Relaxed surfaces of YInS2 (R-3m)

Miller indices refer to the conventional cell with roughly a = 4.0 Å, c = 21.3 Å. A slab's termination, or an adsorbate's site, needn't be the most stable one. Unless it was free, the lattice is the bulk crystal's, which may come from another functional.

A (0001) slab (4 In, 8 S and 4 Y atoms), relaxed in r2SCAN+rVV10 with the first 6 atoms held:
16
Lattice="3.9594 0 0 0 6.8579 0 0 0 30.2086" pbc="T T F"
S 0 0 12.892
S 1.98 3.429 12.892
In 0 2.286 15.104
In 1.98 5.715 15.104
S 1.98 1.143 17.317
S 0 4.572 17.317
In 0 0.138 8.064
S 1.98 5.761 9.837
S 0 2.251 9.89
Y 1.98 1.156 11.394
Y 0 4.554 11.355
Y 0 6.845 18.815
Y 1.98 3.447 18.853
S 1.98 5.75 20.319
S 0 2.24 20.372
In 1.98 1.005 22.144

A (0001) slab (2 In, 4 S and 2 Y atoms), relaxed in r2SCAN+rVV10 with the first 3 atoms held:
8
Lattice="3.9594 0 0 -1.9797 3.4289 0 0 0 27.9962" pbc="T T F"
Y 1.98 1.143 11.377
S 0 0 12.892
In 0 2.286 15.104
In 0 0 7.797
S 0 2.286 9.746
S 1.98 1.143 16.858
Y 0 0 18.629
S 0 2.286 19.891
